Relaxed structures from a DFT study of Bi on W's site at the 1/2⟨111⟩ edge dislocation in W (Im-3m)

They can include metastable forms and reference structures, such as a clean host or a free molecule. Learned potentials proposed many of the starting structures, and made any amorphous part.

The defect in the dipole's cell (BiW608), relaxed in PBEsol with the first 431 atoms held:
609
Lattice="39.8148 0 0 0.4843 31.2347 -2.5757 0 0 7.7272" pbc="T T T"
W 19.298 15.622 -1.289
W 0.711 15.689 -1.291
W 3.355 15.82 -1.294
W 16.659 15.759 -1.286
W 6.01 15.929 -1.294
W 14.012 15.882 -1.284
W 8.679 15.984 -1.291
W 11.351 15.967 -1.287
W 0.592 20.234 -1.29
W 3.272 20.339 -1.292
W 16.762 20.297 -1.286
W 5.967 20.417 -1.292
W 11.377 20.444 -1.288
W 14.076 20.389 -1.286
W 8.672 20.455 -1.29
W 3.152 24.807 -1.289
W 16.925 24.777 -1.291
W 5.909 24.88 -1.291
W 8.663 24.918 -1.29
W 11.415 24.911 -1.289
W 14.168 24.861 -1.289
W 40.011 29.091 -1.287
W 3.028 29.21 -1.289
W 17.08 29.177 -1.29
W 5.849 29.31 -1.29
W 14.257 29.289 -1.29
W 8.653 29.368 -1.291
W 11.45 29.361 -1.29
W 5.374 9.097 -0.057
W 7.901 9.272 -0.063
W 0.574 0.068 -0.001
W 17.627 0.074 -0.002
W 3.426 0.197 -0.001
W 14.772 0.211 -0.003
W 6.273 0.311 -0.003
W 11.928 0.324 0
W 9.102 0.365 -0.002
W 26.237 4.12 -0.001
W 29.012 4.095 0
W 31.789 4.123 0.001
W 23.455 4.192 0
W 34.573 4.195 0
W 20.657 4.295 0.002
W 37.372 4.295 -0.003
W 0.37 4.408 -0.006
W 17.84 4.415 0.005
W 3.21 4.536 -0.01
W 14.991 4.553 0.006
W 6.105 4.687 -0.01
W 12.079 4.715 -0.001
W 9.093 4.819 0
W 23.569 8.638 -0.002
W 26.292 8.576 -0.002
W 29.019 8.553 -0.001
W 31.748 8.574 0.001
W 34.474 8.634 0.002
W 20.855 8.729 0.001
W 37.193 8.722 -0.002
W 18.154 8.838 0.008
W 39.901 8.827 -0.008
W 2.76 8.949 -0.023
W 15.489 8.968 0.026
W 10.375 9.293 0.041
W 29.024 13.022 -0.001
W 31.713 13.048 0.002
W 23.664 13.137 -0.005
W 26.338 13.055 -0.004
W 34.39 13.124 0.003
W 37.052 13.234 0.002
W 21.007 13.252 -0.003
W 18.364 13.384 -0.001
W 39.701 13.363 0
W 2.523 13.502 -0.004
W 15.731 13.528 0.002
W 5.157 13.643 -0.005
W 7.801 13.742 -0.004
W 13.098 13.666 0.002
W 10.452 13.753 0
W 18.472 17.949 0.001
W 39.592 17.923 -0.003
W 2.43 18.047 -0.005
W 5.097 18.148 -0.005
W 15.82 18.071 0.002
W 7.779 18.21 -0.003
W 10.468 18.217 0
W 13.151 18.166 0.002
W 18.644 22.481 -0.005
W 2.308 22.552 -0.002
W 5.031 22.632 -0.004
W 15.933 22.578 -0.001
W 7.758 22.681 -0.003
W 10.486 22.687 -0.001
W 13.212 22.651 0
W 18.875 26.91 -0.005
W 2.158 26.983 0
W 16.072 27.02 -0.002
W 4.952 27.076 -0.002
W 7.733 27.134 -0.003
W 10.508 27.145 -0.002
W 13.285 27.104 -0.001
W 38.972 31.217 -0.001
W 12.895 9.13 0.063
W 7.845 6.914 1.249
W 22.458 2.027 1.288
W 36.509 2.071 1.286
W 19.623 2.152 1.289
W 39.346 2.193 1.285
W 2.385 2.325 1.284
W 16.77 2.29 1.288
W 13.895 2.44 1.286
W 5.261 2.468 1.286
W 8.141 2.579 1.282
W 11.014 2.568 1.288
W 28.098 6.325 1.287
W 30.85 6.332 1.288
W 22.591 6.436 1.289
W 25.346 6.362 1.287
W 33.605 6.383 1.288
W 19.829 6.534 1.292
W 36.365 6.465 1.286
W 17.058 6.646 1.3
W 39.13 6.564 1.281
W 2.091 6.674 1.271
W 4.908 6.789 1.259
W 14.248 6.765 1.31
W 11.331 6.902 1.325
W 25.418 10.831 1.284
W 28.12 10.79 1.286
W 30.826 10.796 1.288
W 33.528 10.847 1.29
W 22.728 10.913 1.284
W 36.219 10.936 1.29
W 20.054 11.022 1.287
W 38.894 11.047 1.287
W 17.401 11.149 1.293
W 1.731 11.175 1.279
W 4.355 11.326 1.27
W 14.775 11.3 1.302
W 6.958 11.479 1.267
W 9.565 11.543 1.288
W 12.173 11.461 1.306
W 22.818 15.442 1.283
W 36.124 15.464 1.291
W 20.178 15.576 1.285
W 38.766 15.598 1.287
W 1.592 15.734 1.284
W 17.539 15.714 1.289
W 14.896 15.844 1.292
W 4.239 15.86 1.281
W 12.24 15.945 1.29
W 6.899 15.955 1.283
W 9.57 15.986 1.287
W 1.483 20.271 1.284
W 17.653 20.261 1.288
W 4.169 20.369 1.283
W 6.868 20.435 1.285
W 12.278 20.431 1.289
W 14.973 20.361 1.29
W 9.574 20.457 1.287
W 1.309 24.746 1.289
W 17.845 24.745 1.283
W 4.072 24.835 1.286
W 15.086 24.836 1.286
W 6.828 24.898 1.285
W 9.58 24.921 1.286
W 12.332 24.899 1.287
W 1.141 29.131 1.288
W 18.025 29.135 1.285
W 3.97 29.246 1.286
W 6.786 29.336 1.285
W 12.383 29.343 1.285
W 15.196 29.255 1.286
W 9.586 29.374 1.285
W 3.644 8.994 2.544
W 6.228 9.16 2.504
W 8.746 9.3 2.54
W 18.579 0.028 2.575
W 1.525 0.112 2.575
W 4.377 0.238 2.574
W 15.724 0.166 2.573
W 7.218 0.338 2.571
W 12.874 0.291 2.574
W 10.042 0.362 2.574
W 27.163 4.106 2.575
W 29.937 4.099 2.576
W 32.716 4.143 2.576
W 24.384 4.164 2.575
W 35.505 4.226 2.575
W 21.591 4.258 2.577
W 38.308 4.331 2.572
W 1.313 4.449 2.568
W 18.781 4.373 2.579
W 15.946 4.505 2.583
W 4.167 4.583 2.566
W 7.089 4.737 2.574
W 13.058 4.661 2.581
W 10.076 4.81 2.566
W 24.476 8.614 2.573
W 27.2 8.563 2.574
W 29.928 8.555 2.576
W 32.656 8.59 2.577
W 21.758 8.696 2.575
W 35.381 8.661 2.577
W 19.052 8.8 2.581
W 38.098 8.755 2.572
W 0.982 8.865 2.564
W 16.375 8.921 2.593
W 13.754 9.07 2.625
W 11.222 9.255 2.642
W 27.232 13.038 2.573
W 29.921 13.024 2.576
W 24.554 13.105 2.571
W 32.607 13.068 2.578
W 21.891 13.211 2.572
W 35.28 13.158 2.579
W 19.244 13.339 2.574
W 37.936 13.276 2.577
W 0.766 13.408 2.574
W 16.608 13.479 2.577
W 3.401 13.55 2.571
W 13.976 13.623 2.578
W 6.037 13.683 2.571
W 11.336 13.732 2.577
W 8.685 13.758 2.573
W 19.353 17.905 2.576
W 0.66 17.966 2.572
W 16.705 18.033 2.577
W 3.317 18.084 2.57
W 14.043 18.138 2.578
W 5.99 18.174 2.571
W 8.675 18.219 2.573
W 11.364 18.205 2.576
W 0.498 22.487 2.577
W 16.838 22.548 2.574
W 3.215 22.581 2.572
W 14.12 22.63 2.576
W 5.939 22.653 2.572
W 8.667 22.688 2.573
W 11.395 22.68 2.575
W 3.09 27.016 2.574
W 17.005 26.986 2.572
W 5.88 27.1 2.573
W 8.658 27.144 2.573
W 11.433 27.137 2.574
W 14.212 27.08 2.574
W 20.015 31.216 2.575
W 3.022 6.712 3.841
W 5.87 6.835 3.829
W 5.223 11.382 3.842
W 7.826 11.514 3.846
W 20.57 2.109 3.864
W 37.454 2.111 3.861
W 0.48 2.236 3.86
W 17.724 2.243 3.864
W 3.342 2.372 3.86
W 14.856 2.39 3.862
W 6.223 2.512 3.862
W 11.973 2.532 3.86
W 9.099 2.584 3.859
W 26.263 6.345 3.862
W 29.015 6.322 3.863
W 31.768 6.345 3.864
W 23.51 6.408 3.863
W 34.524 6.407 3.863
W 20.75 6.499 3.866
W 37.286 6.497 3.86
W 0.238 6.599 3.854
W 17.984 6.607 3.872
W 15.193 6.724 3.884
W 8.96 6.919 3.85
W 12.319 6.864 3.899
W 26.318 10.813 3.861
W 29.022 10.786 3.862
W 31.728 10.808 3.864
W 23.624 10.882 3.859
W 34.427 10.874 3.866
W 20.943 10.983 3.861
W 37.113 10.971 3.865
W 18.283 11.105 3.866
W 39.78 11.088 3.86
W 2.609 11.222 3.852
W 15.648 11.246 3.874
W 13.041 11.413 3.883
W 10.437 11.53 3.874
W 21.058 15.53 3.86
W 37.005 15.508 3.865
W 39.646 15.643 3.862
W 18.419 15.668 3.863
W 2.473 15.778 3.858
W 15.778 15.802 3.867
W 5.124 15.897 3.857
W 13.127 15.916 3.867
W 7.788 15.974 3.86
W 10.46 15.981 3.864
W 18.542 20.222 3.863
W 2.377 20.306 3.859
W 15.868 20.331 3.865
W 5.068 20.395 3.859
W 7.77 20.447 3.861
W 13.178 20.412 3.865
W 10.476 20.453 3.863
W 2.231 24.778 3.863
W 16.005 24.808 3.861
W 4.99 24.859 3.861
W 7.746 24.911 3.861
W 10.498 24.919 3.862
W 13.25 24.882 3.862
W 18.971 29.092 3.86
W 2.086 29.171 3.863
W 16.137 29.217 3.861
W 4.91 29.28 3.861
W 13.319 29.319 3.861
W 7.72 29.356 3.861
W 10.518 29.371 3.861
W 16.676 0.12 5.149
W 5.325 0.277 5.149
W 13.822 0.253 5.149
W 8.161 0.356 5.148
W 36.438 4.259 5.149
W 39.246 4.369 5.146
W 2.259 4.491 5.142
W 5.133 4.634 5.141
W 11.078 4.768 5.137
W 25.384 8.593 5.149
W 39.001 8.79 5.146
W 1.873 8.905 5.135
W 4.513 9.043 5.108
W 7.064 9.223 5.073
W 28.128 13.027 5.149
W 25.445 13.078 5.147
W 22.777 13.173 5.147
W 20.125 13.295 5.148
W 1.645 13.455 5.149
W 4.278 13.598 5.146
W 6.918 13.717 5.147
W 38.711 17.879 5.149
W 1.544 18.008 5.147
W 4.206 18.118 5.146
W 6.884 18.195 5.147
W 17.742 22.515 5.148
W 4.122 22.608 5.147
W 6.848 22.669 5.148
W 17.939 26.949 5.147
W 6.806 27.119 5.148
W 9.583 27.148 5.149
W 15.141 27.052 5.149
W 39.438 0.025 5.15
W 2.475 0.155 5.151
W 10.984 0.347 5.151
W 25.311 4.14 5.151
W 28.088 4.098 5.151
W 30.863 4.108 5.152
W 22.524 4.224 5.152
W 33.644 4.167 5.151
W 19.72 4.334 5.154
W 16.896 4.459 5.158
W 14.028 4.606 5.156
W 8.095 4.783 5.159
W 28.11 8.556 5.15
W 30.838 8.562 5.152
W 33.565 8.611 5.153
W 22.663 8.666 5.15
W 36.287 8.69 5.151
W 19.952 8.763 5.154
W 17.263 8.878 5.163
W 14.616 9.017 5.187
W 12.057 9.2 5.225
W 9.556 9.3 5.156
W 30.817 13.033 5.152
W 33.499 13.094 5.154
W 36.167 13.195 5.154
W 38.819 13.319 5.152
W 17.486 13.431 5.151
W 14.854 13.577 5.154
W 12.218 13.703 5.154
W 9.568 13.762 5.15
W 20.233 17.86 5.15
W 17.589 17.992 5.153
W 14.932 18.106 5.154
W 9.572 18.221 5.15
W 12.259 18.189 5.153
W 1.403 22.52 5.151
W 15.027 22.606 5.151
W 9.577 22.69 5.15
W 12.304 22.668 5.151
W 1.223 26.947 5.152
W 4.022 27.047 5.15
W 12.358 27.123 5.15
W 20.968 31.17 5.151
W 38.021 31.173 5.15
W 35.567 2.032 6.438
W 21.515 2.067 6.44
W 18.675 2.197 6.44
W 38.399 2.151 6.436
W 1.431 2.28 6.436
W 15.814 2.339 6.439
W 4.301 2.42 6.437
W 12.933 2.49 6.436
W 7.182 2.55 6.436
W 10.057 2.582 6.439
W 27.181 6.332 6.438
W 29.933 6.325 6.439
W 24.428 6.383 6.439
W 32.686 6.362 6.44
W 35.444 6.435 6.438
W 21.671 6.467 6.441
W 38.208 6.53 6.435
W 1.163 6.636 6.426
W 18.907 6.569 6.446
W 3.961 6.749 6.413
W 6.849 6.882 6.393
W 27.219 10.799 6.437
W 29.924 10.788 6.439
W 32.629 10.825 6.441
W 21.835 10.947 6.436
W 24.52 10.855 6.435
W 35.324 10.903 6.442
W 38.005 11.008 6.439
W 0.849 11.131 6.433
W 19.167 11.063 6.44
W 16.523 11.196 6.447
W 3.483 11.273 6.424
W 6.089 11.435 6.417
W 8.694 11.537 6.429
W 21.938 15.485 6.435
W 37.886 15.553 6.44
W 16.128 6.685 6.456
W 13.293 6.811 6.466
W 10.273 6.922 6.451
W 13.906 11.357 6.457
W 11.304 11.501 6.455
W 28.099 24.272 -1.365
W 27.296 19.742 -1.306
W 29.907 19.688 -1.284
W 32.518 19.797 -1.267
W 24.693 19.892 -1.305
W 22.072 20.046 -1.296
W 35.125 19.96 -1.277
W 37.754 20.108 -1.286
W 19.429 20.18 -1.289
W 31.837 24.343 -1.262
W 25.244 24.436 -1.316
W 34.658 24.489 -1.274
W 22.444 24.559 -1.303
W 37.444 24.606 -1.276
W 0.392 24.713 -1.286
W 19.682 24.673 -1.296
W 28.527 28.654 -1.293
W 31.421 28.693 -1.293
W 25.644 28.767 -1.288
W 34.303 28.828 -1.286
W 22.765 28.916 -1.291
W 37.167 28.965 -1.286
W 19.915 29.05 -1.291
W 26.541 22.055 -0.051
W 30.567 26.52 -0.063
W 26.378 17.538 -0.005
W 29.029 17.476 -0.001
W 31.683 17.516 0.002
W 34.323 17.637 0.002
W 23.741 17.666 -0.004
W 21.111 17.812 -0.001
W 36.956 17.782 0
W 29.052 21.901 -0.018
W 31.574 21.979 0.045
W 23.973 22.224 -0.028
W 34.113 22.183 0.031
W 36.738 22.333 0.011
W 21.328 22.364 -0.01
W 39.417 22.45 0.003
W 27.429 26.492 -0.011
W 33.49 26.615 0.012
W 24.526 26.66 -0.013
W 21.684 26.789 -0.008
W 36.346 26.753 0.007
W 39.169 26.875 0.003
W 27.609 30.898 -0.001
W 30.433 30.883 0.002
W 24.765 31.001 0.002
W 33.268 30.965 -0.001
W 21.914 31.129 0
W 36.121 31.09 -0.002
W 25.277 1.928 1.288
W 28.079 1.872 1.289
W 30.874 1.888 1.288
W 33.685 1.964 1.288
W 25.468 15.327 1.282
W 28.135 15.259 1.285
W 30.808 15.265 1.29
W 33.474 15.341 1.292
W 28.162 19.704 1.269
W 30.783 19.71 1.307
W 25.555 19.828 1.267
W 33.39 19.841 1.307
W 22.947 19.996 1.277
W 36 20.011 1.296
W 20.312 20.137 1.285
W 38.637 20.151 1.288
Bi 29.487 24.329 1.285
W 26.154 24.377 1.255
W 32.812 24.385 1.32
W 23.378 24.52 1.268
W 35.588 24.528 1.306
W 20.6 24.636 1.279
W 38.367 24.643 1.294
W 26.596 28.733 1.283
W 29.489 28.655 1.289
W 32.384 28.738 1.293
W 23.719 28.87 1.285
W 35.26 28.875 1.29
W 20.863 29.005 1.285
W 38.118 29.008 1.289
W 27.371 21.97 2.531
W 24.836 22.171 2.541
W 27.26 17.507 2.573
W 29.914 17.477 2.576
W 32.565 17.549 2.58
W 24.62 17.621 2.571
W 35.202 17.684 2.579
W 21.989 17.764 2.573
W 37.834 17.83 2.575
W 29.891 21.903 2.601
W 32.404 22.066 2.625
W 34.977 22.236 2.601
W 22.215 22.321 2.562
W 19.541 22.441 2.57
W 37.626 22.375 2.583
W 28.409 26.517 2.642
W 31.545 26.498 2.588
W 25.484 26.608 2.563
W 22.627 26.746 2.566
W 34.448 26.667 2.587
W 37.29 26.794 2.581
W 19.807 26.873 2.57
W 40.105 26.912 2.578
W 28.551 30.882 2.574
W 31.375 30.901 2.578
W 25.717 30.96 2.577
W 34.22 31.005 2.574
W 22.865 31.086 2.576
W 37.072 31.132 2.574
W 26.427 19.785 3.843
W 27.129 24.335 3.837
W 24.308 24.481 3.848
W 21.522 24.599 3.849
W 26.212 1.904 3.864
W 29.01 1.869 3.864
W 31.809 1.906 3.863
W 23.398 1.994 3.863
W 34.624 1.997 3.864
W 26.356 15.299 3.858
W 29.026 15.254 3.862
W 31.699 15.283 3.866
W 23.7 15.4 3.858
W 34.359 15.378 3.869
W 29.038 19.686 3.86
W 31.649 19.751 3.882
W 23.821 19.945 3.851
W 34.253 19.907 3.879
W 21.194 20.093 3.859
W 36.876 20.061 3.869
W 39.522 20.193 3.862
W 30.87 24.277 3.938
W 33.722 24.444 3.89
W 36.521 24.567 3.877
W 18.762 24.709 3.859
W 39.286 24.679 3.869
W 27.558 28.688 3.869
W 30.452 28.657 3.871
W 24.677 28.822 3.861
W 33.335 28.773 3.863
W 36.216 28.921 3.866
W 21.814 28.961 3.86
W 39.066 29.05 3.865
W 28.143 17.485 5.149
W 25.498 17.578 5.147
W 22.866 17.717 5.148
W 28.228 21.938 5.101
W 25.701 22.114 5.108
W 23.1 22.276 5.132
W 20.437 22.403 5.143
W 26.455 26.555 5.145
W 23.575 26.704 5.142
W 20.744 26.832 5.144
W 32.325 30.935 5.149
W 35.17 31.046 5.149
W 30.801 17.491 5.154
W 33.446 17.592 5.154
W 36.078 17.735 5.153
W 30.715 21.947 5.207
W 33.246 22.127 5.192
W 35.852 22.289 5.168
W 38.519 22.413 5.157
W 29.488 26.386 5.152
W 32.519 26.561 5.158
W 35.398 26.711 5.159
W 38.231 26.836 5.155
W 26.659 30.931 5.155
W 29.491 30.871 5.152
W 23.816 31.041 5.153
W 27.146 1.885 6.44
W 29.941 1.874 6.44
W 32.744 1.931 6.439
W 24.336 1.96 6.439
W 27.245 15.275 6.436
W 29.917 15.256 6.439
W 32.587 15.31 6.444
W 24.583 15.362 6.433
W 35.243 15.418 6.444
